Relaxed structures from a DFT study of interstitial H near the interface of monoclinic ZrO2(001) on amorphous SiO2

They can include metastable forms and reference structures, such as a clean host or a free molecule. Learned potentials proposed many of the starting structures, and made any amorphous part.

A periodic cell (O356Si78Zr100), relaxed in HSE06:
534
Lattice="11.6852 11.6515 0 -11.4247 11.6515 0 0 0 26.6745" pbc="T T T"
O -0.944 1.849 0.15
O 0.549 4.127 0.094
O 2.897 8.716 0.129
O -3.532 8.908 0.125
O 8.023 8.908 0.125
O -8.06 11.429 0.108
O 3.495 11.429 0.108
O -0.814 13.501 0.15
O 0.68 15.779 0.094
O 3.027 20.368 0.129
O 1.187 6.816 0.238
O 1.318 18.467 0.238
O -5.185 15.842 0.358
O 6.37 15.842 0.358
O 0.6 9.391 0.532
O -8.616 13.959 0.544
O 2.939 13.959 0.544
O 0.731 21.042 0.532
O -1.82 5.358 0.56
O -1.69 17.009 0.56
Zr -5.791 11.496 0.681
Zr 5.764 11.496 0.681
O -3.905 11.934 0.654
O 7.65 11.934 0.654
O -6.087 7.095 0.824
O 5.467 7.095 0.824
Zr 3.547 6.833 1.02
Zr -1.464 9.084 1.006
Zr 3.677 18.485 1.02
Zr -1.334 20.736 1.006
Zr 0.812 2.258 1.276
Zr -3.714 4.522 1.287
Zr 0.942 13.91 1.276
Zr -3.584 16.173 1.287
Zr -2.223 12.45 1.439
Zr 9.332 12.45 1.439
Zr -6.637 14.875 1.429
Zr 4.918 14.875 1.429
Zr 0.143 5.644 1.621
Zr -9.115 10.192 1.585
Zr 2.44 10.192 1.585
Zr 0.274 17.295 1.621
Zr -4.683 8.058 1.696
Zr 6.872 8.058 1.696
O 3.679 4.933 1.807
O -10.205 11.981 1.821
O 1.35 11.981 1.821
O 3.81 16.585 1.807
O -5.633 9.822 1.914
O 5.922 9.822 1.914
O -3.031 14.365 1.855
O 8.524 14.365 1.855
O -0.815 7.424 2.051
O -0.685 19.076 2.051
O -1.352 10.794 2.436
O 10.202 10.794 2.436
O -5.915 13.129 2.395
O 5.64 13.129 2.395
O -3.754 6.225 2.495
O -3.624 17.876 2.495
O 0.918 3.825 2.585
O -8.241 8.456 2.611
O 3.314 8.456 2.611
O 1.048 15.476 2.585
O -2.853 8.737 2.75
O 8.702 8.737 2.75
O -0.627 1.763 2.787
O 1.744 6.329 2.835
O -7.653 11.056 2.821
O 3.902 11.056 2.821
O -0.497 13.415 2.787
O 1.875 17.98 2.835
O -5.055 15.698 2.875
O 6.5 15.698 2.875
O -1.137 5.172 3.264
O 1.261 9.829 3.299
O -3.224 12.221 3.319
O 8.331 12.221 3.319
O -7.862 14.53 3.266
O 3.693 14.53 3.266
O -1.006 16.824 3.264
O 1.391 21.48 3.299
O -5.615 7.657 3.529
O 5.94 7.657 3.529
Zr 2.659 4.66 3.745
Zr -11.197 11.664 3.702
Zr 0.358 11.664 3.702
Zr -4.211 13.972 3.741
Zr 7.344 13.972 3.741
Zr 2.79 16.311 3.745
Zr -1.972 7.04 3.753
Zr -6.665 9.439 3.787
Zr 4.89 9.439 3.787
Zr -1.842 18.692 3.753
Zr -2.809 10.4 4.125
Zr 8.746 10.399 4.125
Zr -7.416 12.724 4.056
Zr 4.139 12.724 4.056
Zr -0.603 3.396 4.196
Zr -5.178 5.751 4.206
Zr 1.795 8.016 4.163
Zr -0.473 15.047 4.196
Zr -5.048 17.402 4.206
Zr 1.925 19.667 4.163
O 4.374 5.429 4.523
O -4.828 10.114 4.502
O 6.726 10.114 4.502
O -9.464 12.445 4.455
O 2.091 12.445 4.455
O 4.504 17.081 4.523
O -2.614 3.063 4.555
O -0.222 7.614 4.61
O -2.484 14.714 4.555
O -0.092 19.265 4.61
O 1.31 3.678 5.144
O -0.931 10.659 5.078
O 10.624 10.659 5.078
O -5.526 12.994 5.068
O 6.029 12.994 5.068
O 1.44 15.329 5.144
O -3.278 5.992 5.154
O -7.887 8.332 5.197
O 3.668 8.332 5.197
O -3.148 17.643 5.154
O -0.293 1.482 5.387
O -2.502 8.451 5.417
O -7.115 10.809 5.391
O 4.44 10.809 5.391
O -0.163 13.134 5.387
O -4.745 15.459 5.437
O 6.81 15.459 5.437
O -2.371 20.102 5.417
O 2.105 6.124 5.451
O 2.236 17.776 5.451
O 1.377 9.06 5.95
O -7.802 13.729 5.939
O 3.753 13.729 5.939
O 1.508 20.712 5.95
O -0.973 4.435 5.997
O -3.203 11.412 5.958
O 8.352 11.412 5.958
O -0.843 16.087 5.997
O -5.547 6.66 6.09
O 6.008 6.66 6.09
Zr 1.613 1.75 6.336
Zr -5.208 11.05 6.341
Zr 6.347 11.05 6.341
Zr 1.744 13.401 6.336
Zr -3.001 4.09 6.399
Zr 3.968 6.409 6.425
Zr -0.603 8.685 6.394
Zr -2.87 15.741 6.399
Zr 4.098 18.06 6.425
Zr -0.473 20.336 6.394
Zr -1.442 12.076 6.744
Zr 10.113 12.076 6.744
Zr 0.782 5.108 6.825
Zr -3.789 7.409 6.828
Zr -8.417 9.738 6.783
Zr 3.138 9.738 6.783
Zr -6.067 14.428 6.751
Zr 5.488 14.428 6.751
Zr 0.913 16.759 6.825
Zr -3.659 19.061 6.828
O -9.382 11.542 7.086
O 2.173 11.543 7.086
O 4.417 4.578 7.191
O -4.762 9.202 7.15
O 6.793 9.202 7.15
O -2.364 13.915 7.187
O 9.191 13.915 7.187
O 4.547 16.229 7.191
O -0.132 6.914 7.285
O -0.002 18.566 7.285
O -0.598 10.373 7.677
O -5.18 12.721 7.693
O 6.375 12.721 7.693
O -0.467 22.025 7.677
O 1.655 3.395 7.756
O -2.923 5.714 7.812
O -7.527 8.034 7.806
O 4.028 8.034 7.806
O 1.785 15.046 7.756
O -2.793 17.366 7.812
O 0.12 1.293 8.001
O -6.711 10.6 7.978
O 4.844 10.6 7.978
O 0.25 12.944 8.001
O -4.329 15.303 8.042
O 7.226 15.303 8.042
O 2.484 5.96 8.083
O -2.107 8.254 8.086
O 2.614 17.612 8.083
O -1.976 19.905 8.086
O 2.018 9.379 8.542
O 2.148 21.031 8.542
O -2.542 11.738 8.555
O 9.013 11.738 8.555
O -7.12 14.107 8.578
O 4.435 14.107 8.578
O -0.32 4.747 8.665
O -4.841 7.093 8.728
O 6.714 7.093 8.728
O -0.19 16.398 8.665
Zr -10.449 11.209 8.93
Zr 1.106 11.209 8.93
Zr 3.351 4.246 9.024
Zr -5.832 8.883 8.992
Zr 5.723 8.883 8.992
Zr -3.442 13.546 8.953
Zr 8.113 13.546 8.953
Zr 3.482 15.898 9.024
Zr -1.235 6.57 9.127
Zr -1.105 18.222 9.127
Zr -6.687 12.262 9.321
Zr 4.868 12.262 9.321
Zr 0.158 2.926 9.42
Zr -2.103 9.927 9.39
Zr 9.452 9.927 9.39
Zr 0.289 14.578 9.42
Zr -4.396 5.256 9.476
Zr 2.512 7.625 9.49
Zr -4.266 16.907 9.476
Zr 2.642 19.276 9.49
O -8.693 11.903 9.711
O 2.862 11.903 9.711
O -4.093 9.604 9.781
O 7.462 9.604 9.781
O -1.837 2.444 9.936
O -1.706 14.095 9.936
O -6.278 16.583 9.916
O 5.277 16.583 9.916
O 0.539 7.164 9.968
O 0.669 18.815 9.968
O -0.226 10.227 10.235
O -0.095 21.879 10.235
O -4.796 12.51 10.293
O 6.759 12.51 10.293
O 2.023 3.21 10.351
O -2.539 5.421 10.446
O -7.114 7.809 10.431
O 4.441 7.809 10.431
O 2.154 14.861 10.351
O -2.409 17.072 10.446
O 0.479 0.993 10.609
O -6.357 10.305 10.565
O 5.198 10.305 10.565
O 0.609 12.644 10.609
O -4.02 14.968 10.579
O 7.535 14.968 10.579
O 2.866 5.636 10.679
O 2.997 17.288 10.679
O -1.771 7.961 10.796
O -1.641 19.612 10.796
O 2.122 8.919 11.145
O -7.074 13.287 11.108
O 4.481 13.287 11.108
O 2.252 20.571 11.145
O -2.519 11.045 11.183
O 9.036 11.045 11.183
O -0.221 3.91 11.3
O -0.091 15.561 11.3
Zr -2.27 3.658 11.644
O -4.804 6.188 11.585
Zr -9.086 12.864 11.583
Zr 2.469 12.864 11.583
Zr -2.14 15.309 11.644
O -4.673 17.839 11.585
Zr 4.749 5.969 11.678
Zr -4.432 10.541 11.662
Zr 7.123 10.541 11.662
Zr 4.88 17.621 11.678
Zr 0.113 8.317 11.764
Zr -5.251 13.873 11.83
Zr 6.304 13.873 11.83
Zr 0.243 19.969 11.764
Zr -7.683 9.543 11.935
Zr 3.871 9.543 11.935
Zr -0.723 11.63 11.886
Zr 10.832 11.63 11.886
Zr 1.567 4.629 12.075
Zr 1.697 16.281 12.075
O -3.956 8.837 12.435
O 7.599 8.837 12.435
O -8.508 11.231 12.378
O 3.047 11.231 12.378
Zr -3.08 7.099 12.463
O -6.389 15.526 12.545
O 5.166 15.526 12.545
Zr -2.949 18.751 12.463
O 1.473 6.934 12.61
O 1.604 18.586 12.61
O -0.473 9.915 12.737
O -0.343 21.566 12.737
O 2.568 2.914 12.904
O -4.18 12.342 12.929
O 7.375 12.342 12.929
O -1.735 13.299 12.884
O 9.82 13.299 12.884
O 2.699 14.566 12.904
O -7.543 7.784 13.046
O 4.012 7.784 13.046
O -2.124 4.976 13.149
O -6.06 10.611 13.135
O 5.495 10.611 13.135
O -3.753 14.743 13.088
O 7.802 14.743 13.088
O -1.994 16.628 13.149
O -0.988 7.115 13.25
O -10.743 12.271 13.222
O 0.812 12.271 13.222
O -0.857 18.766 13.25
O 3.307 5.454 13.315
O 3.437 17.105 13.315
Si 2.729 6.943 13.624
O -6.632 13.257 13.65
O 4.923 13.257 13.65
Si -7.396 14.767 13.591
Si 4.159 14.767 13.591
Si 2.859 18.595 13.624
O 0.474 4.83 13.683
Si -3.138 13.37 13.701
Si 8.417 13.37 13.701
O 0.604 16.481 13.683
Si -0.883 5.622 13.989
Si -0.753 17.273 13.989
O 1.588 9.878 14.311
Si -6.377 11.711 14.278
Si 5.178 11.711 14.278
O 1.718 21.529 14.311
O -3.398 7.006 14.448
O -3.267 18.657 14.448
Si -10.738 11.339 14.53
Si 0.817 11.339 14.53
O 2.302 7.461 15.101
O -0.686 11.065 15.122
O 10.869 11.065 15.122
O -7.629 11.163 15.096
O 3.926 11.163 15.096
O -7.479 15.216 15.096
O 4.076 15.216 15.096
O 2.432 19.112 15.101
O -3.227 13.346 15.325
O 8.328 13.346 15.325
O -5.287 11.906 15.441
O 6.268 11.906 15.441
O -1.046 5.401 15.588
Si 1.633 8.858 15.585
O -0.916 17.053 15.588
Si 1.764 20.509 15.585
O -2.478 9.149 15.675
O 9.077 9.149 15.675
O -9.928 12.002 15.787
O 1.627 12.002 15.787
Si -3.224 7.708 15.876
Si -3.093 19.359 15.876
O 0.102 8.725 16.064
Si -1.094 9.835 16.107
O 0.232 20.376 16.064
Si -0.963 21.487 16.107
Si -8.634 11.189 16.341
Si 2.921 11.189 16.341
Si -4.531 13.04 16.291
Si 7.024 13.04 16.291
O -4.672 7.908 16.54
O 6.883 7.908 16.54
O -5.428 14.387 16.52
O 6.127 14.387 16.52
Si -6.821 15.239 16.556
Si 4.734 15.239 16.556
O -9.038 9.648 16.7
O 2.517 9.648 16.7
O 4.756 5.154 16.902
O 4.886 16.805 16.902
Si -1.185 5.859 17.13
O -2.411 6.904 17.053
Si -1.055 17.511 17.13
O -2.281 18.555 17.053
O -7.926 14.588 17.526
O 3.629 14.588 17.526
O 0.187 6.567 17.611
O -1.212 10.413 17.594
O 10.343 10.413 17.594
O -8.008 11.941 17.61
O 3.547 11.941 17.61
O 0.318 18.218 17.611
O -6.906 7.732 17.72
O 4.649 7.732 17.72
O -4.205 12.405 17.74
O 7.35 12.405 17.74
Si -5.407 8.36 17.887
Si 6.148 8.36 17.887
Si 4.228 6.19 18.034
O -5.189 9.952 17.987
O 6.366 9.952 17.987
Si 4.358 17.842 18.034
O -1.423 4.695 18.274
O 2.647 6.085 18.267
O -1.293 16.346 18.274
O 2.778 17.737 18.267
Si -8.349 13.314 18.405
Si 3.206 13.314 18.405
O 1.506 1.667 18.75
O 1.636 13.319 18.75
Si -4.476 11.169 18.781
Si 7.079 11.17 18.781
Si 1.194 6.433 18.86
Si 1.325 18.085 18.86
Si -1.419 10.709 19.153
Si 10.136 10.709 19.153
O -4.86 7.743 19.295
O 6.695 7.743 19.295
O 5.006 5.718 19.365
O -3.022 10.806 19.423
O 8.533 10.806 19.423
O 5.137 17.369 19.365
O -0.633 12.069 19.517
O 10.922 12.069 19.517
O 1.257 7.807 19.688
O -7.427 13.373 19.712
O 4.128 13.373 19.712
O 1.388 19.459 19.688
Si -0.751 4.408 19.754
O 0.626 5.263 19.82
Si -0.621 16.06 19.754
O 0.756 16.914 19.82
Si 0.388 1.474 19.909
O -5.544 11.511 19.943
O 6.011 11.511 19.943
Si 0.519 13.125 19.909
O -0.737 9.527 20.032
O -0.606 21.178 20.032
O -0.386 2.873 20.053
O -0.256 14.524 20.053
Si -5.375 6.478 20.158
Si 6.18 6.478 20.158
O -4.139 5.487 20.399
O -4.008 17.138 20.399
O -9.73 10.203 20.516
O 1.825 10.203 20.516
Si 0.707 9.018 20.575
Si 0.838 20.67 20.575
Si -6.588 12.454 20.73
Si 4.967 12.454 20.73
O -1.724 4.843 20.976
O -1.594 16.494 20.976
O -10.24 12.637 21.256
O 1.315 12.637 21.256
Si -3.185 5.019 21.613
O -6.038 6.873 21.591
O 5.517 6.873 21.591
Si -9.338 11.323 21.635
Si 2.217 11.323 21.635
O -7.735 11.646 21.582
O 3.82 11.646 21.582
O -5.614 13.419 21.571
O 5.941 13.419 21.571
Si -3.055 16.67 21.613
O 0.554 8.579 22.131
O -6.16 15.91 22.099
O 5.395 15.91 22.099
O 0.685 20.231 22.131
O -3.653 15.256 22.202
O 7.902 15.256 22.202
Si -5.162 14.684 22.442
Si 6.393 14.684 22.442
Si 5.091 5.76 22.687
Si 5.221 17.412 22.687
O -3.196 6.196 22.753
O -3.066 17.847 22.753
O -9.799 10.693 23.079
O 1.756 10.693 23.079
O 3.6 5.883 23.238
O 3.731 17.535 23.238
Si 0.779 9.429 23.489
Si 0.91 21.081 23.489
O -5.479 5.911 23.96
O -0.643 9.928 24.047
O -5.347 14.146 23.967
O 6.208 14.146 23.967
O -5.349 17.563 23.96
O -0.513 21.58 24.047
Si -4.066 6.655 24.059
Si -3.936 18.307 24.059
O -4.314 8.229 24.315
O 7.241 8.229 24.315
O -1.191 12.364 24.442
O 10.364 12.364 24.442
O -0.204 3.006 24.521
O 1.739 4.704 24.46
O -0.074 14.658 24.521
O 1.869 16.356 24.46
O -3.153 10.482 24.568
O 8.402 10.482 24.568
Si 3.248 5.202 24.672
O 1.363 8.498 24.676
O -7.867 13.112 24.68
O 3.688 13.112 24.68
Si 3.379 16.854 24.672
O 1.494 20.15 24.676
O -0.73 5.534 24.853
Si -1.633 10.864 24.892
Si 9.922 10.864 24.892
O -0.6 17.185 24.853
Si -6.587 14.106 24.983
Si 4.968 14.106 24.983
O -7.241 15.573 25.033
O 4.314 15.573 25.033
Si 0.354 4.387 25.16
Si 0.485 16.039 25.16
Si -0.347 1.627 25.306
Si -0.217 13.279 25.306
O -3.3 6.078 25.368
Si -4.164 9.479 25.356
Si 7.391 9.479 25.356
O -3.17 17.729 25.368
O 3.465 6.232 25.842
O -5.494 10.278 25.778
O 6.061 10.278 25.778
O -10.271 12.733 25.754
O 1.284 12.733 25.754
O 3.596 17.883 25.842
Si -1.765 6.257 25.859
Si -1.635 17.908 25.859
O -1.322 7.769 26.099
Si -8.636 12.76 26.067
Si 2.919 12.76 26.067
O -1.191 19.42 26.099
Si 1.399 8.298 26.277
Si 1.53 19.95 26.277
O -6.157 13.51 26.445
O 5.398 13.51 26.445
O -1.496 10.848 26.51
O 10.058 10.848 26.51
